Relaxed crystal structures

BeP (F-43m), relaxed in r2SCAN:
{"group": "F-43m", "cell": {"a": 4.951}, "sites": [["Be", "4a", 0, 0, 0], ["P", "4c", 0.25, 0.25, 0.25]]}

AlP (F-43m), relaxed in PBEsol:
{"group": "F-43m", "cell": {"a": 5.471}, "sites": [["Al", "4a", 0, 0, 0], ["P", "4c", 0.25, 0.25, 0.25]]}
